Relaxed point defects in Li2ZnGeS4 (Pmn21)

Each is one defect in a periodic cell, named by the atoms that it adds and removes. Nearby atoms may have rearranged, and its site needn't be the most stable one. Unless it was free, the lattice is the bulk crystal's, which may come from another functional.

Li in place of one Zn atom (Ge22Li45S88Zn21, charge -1), relaxed in r2SCAN:
176
Lattice="-7.4421 -13.6967 0 7.4421 -6.8484 12.5046 -14.8842 0 6.2523" pbc="T T T"
S -7.444 -9.121 2.182
S 0 -2.294 2.206
S -3.702 -9.343 2.299
S -3.727 -2.481 2.309
S -9.458 -12.565 2.372
S -5.425 -12.562 2.371
S -5.524 -5.674 2.413
S -1.916 -5.656 2.406
Li -7.441 -11.341 3.046
Li -5.542 -14.831 3.102
Ge -11.187 -11.435 3.081
Ge -3.697 -11.429 3.078
Li -9.318 -8.048 3.101
Li -5.57 -8.049 3.102
Li -1.892 -8.01 3.1
Zn -7.445 -4.466 3.091
Ge -3.729 -4.544 3.108
Zn -0.003 -4.434 3.081
Li -5.565 -1.145 3.095
Li -1.903 -1.137 3.1
S -18.606 -11.398 5.322
S -11.19 -11.421 5.317
S -3.694 -11.42 5.316
S -11.163 -4.552 5.334
S -3.725 -4.557 5.335
S -14.899 -11.22 5.43
S -14.884 -4.382 5.437
S -7.444 -4.392 5.438
S 0 -4.379 5.427
S -13.082 -14.904 5.527
S -9.247 -14.895 5.534
S -5.638 -14.896 5.534
S -7.441 -11.228 5.465
S -13.08 -8.051 5.524
S -9.244 -8.06 5.542
S -5.641 -8.06 5.544
S -1.799 -8.054 5.53
S -16.693 -8.049 5.527
S -13.083 -1.2 5.518
S -9.251 -1.205 5.525
Zn -3.728 -16.112 6.213
Ge -7.443 -16.01 6.234
Li -16.726 -12.551 6.237
Li -13.061 -12.55 6.224
Li -1.825 -12.55 6.219
Li -20.491 -12.535 6.247
Li -9.267 -12.515 6.213
Li -5.615 -12.515 6.214
Zn -18.624 -9.256 6.224
Zn -11.151 -9.284 6.18
Zn -3.735 -9.284 6.181
Ge -14.887 -9.158 6.234
Ge -7.443 -9.207 6.249
Ge 0.005 -9.165 6.234
Li -16.723 -5.706 6.23
Li -13.046 -5.709 6.228
Li -9.281 -5.724 6.226
Li -5.606 -5.725 6.226
Li -1.835 -5.706 6.224
Li 1.836 -5.701 6.224
Zn -11.173 -2.409 6.214
Zn -3.716 -2.412 6.207
Ge -14.883 -2.312 6.235
Ge -7.446 -2.323 6.229
S -14.885 -16.004 8.454
S -7.441 -15.996 8.463
S -11.162 -9.333 8.541
S -3.714 -9.329 8.542
S -14.873 -9.133 8.459
S -7.44 -9.119 8.489
S 0.005 -9.147 8.461
S -11.165 -16.168 8.557
S -3.721 -16.165 8.553
S -1.903 -12.496 8.646
S 1.912 -5.652 8.649
S -11.16 -2.477 8.558
S -16.719 -12.5 8.656
S -12.951 -12.499 8.653
S -9.34 -12.499 8.655
S -5.518 -12.496 8.656
S -12.966 -5.653 8.656
S -9.358 -5.662 8.656
S -5.524 -5.655 8.655
S -1.914 -5.653 8.653
Li -16.767 -14.837 9.345
Li -13.003 -14.844 9.349
Li -9.327 -14.842 9.347
Li -1.885 -14.842 9.346
Zn -14.858 -11.275 9.332
Zn -7.433 -11.262 9.327
Zn 0.006 -11.287 9.342
Zn -7.444 -4.446 9.333
Zn 0 -4.437 9.343
Ge -3.722 -18.229 9.356
Li -5.555 -14.84 9.354
Ge -11.144 -11.39 9.353
Ge -3.713 -11.387 9.355
Li -12.986 -8.001 9.35
Li -9.337 -8.006 9.355
Li -5.544 -8.003 9.354
Li -1.888 -8.004 9.351
Li 1.886 -7.995 9.356
Ge -11.158 -4.539 9.358
Ge -3.722 -4.537 9.356
S -3.726 -18.249 11.573
S -11.156 -11.4 11.583
S -3.716 -11.404 11.583
S 3.719 -11.398 11.584
S -11.158 -4.558 11.584
S -3.72 -4.558 11.58
S -7.443 -18.078 11.683
S -0.002 -18.047 11.693
S -1.823 -14.889 11.75
S 1.817 -14.887 11.748
S -14.867 -11.224 11.682
S -7.438 -11.231 11.686
S 0.002 -11.238 11.686
S -7.44 -4.386 11.677
S -16.691 -14.903 11.775
S -13.076 -14.898 11.774
S -9.252 -14.9 11.772
S -5.639 -14.903 11.779
S -9.25 -8.052 11.783
S -5.632 -8.051 11.783
S -1.802 -8.054 11.781
S 1.807 -8.055 11.782
S -13.073 -8.049 11.779
S 5.642 -8.05 11.771
Li -5.604 -19.401 12.491
Li -1.836 -19.384 12.5
Zn -11.164 -16.116 12.464
Zn -3.706 -16.111 12.481
Ge -14.884 -16.016 12.478
Ge -7.443 -16.011 12.483
Ge -0.003 -15.97 12.515
Li -13.039 -12.55 12.476
Li -9.276 -12.553 12.48
Li -5.601 -12.556 12.482
Li -1.838 -12.568 12.486
Li 1.841 -12.567 12.488
Zn -11.164 -9.266 12.467
Zn -3.718 -9.27 12.465
Zn 3.734 -9.257 12.473
Ge -7.441 -9.168 12.483
Ge 0.004 -9.174 12.486
Li -9.275 -5.705 12.483
Li -5.605 -5.704 12.484
Li -1.835 -5.705 12.482
S -14.885 -15.988 14.697
S -7.458 -15.982 14.706
S -0.002 -9.169 14.709
S -7.443 -9.148 14.707
S -11.167 -16.167 14.802
S -3.743 -16.196 14.808
S -11.16 -9.316 14.812
S -3.723 -9.321 14.809
S -5.609 -19.35 14.909
S -9.376 -19.346 14.905
S -12.963 -12.495 14.901
S -9.354 -12.493 14.908
S -5.53 -12.499 14.912
S -1.926 -12.516 14.916
S -9.354 -5.641 14.906
S -5.547 -5.644 14.907
Ge -11.179 -18.233 15.61
Zn -14.891 -18.113 15.627
Zn -7.467 -18.122 15.592
Li -5.553 -14.858 15.603
Li -13 -14.844 15.598
Li -9.338 -14.841 15.611
Ge -11.161 -11.38 15.613
Ge -3.719 -11.387 15.613
Zn -7.438 -11.28 15.601
Li -9.323 -7.989 15.604
Li -5.56 -7.993 15.602
Li -1.881 -8 15.602
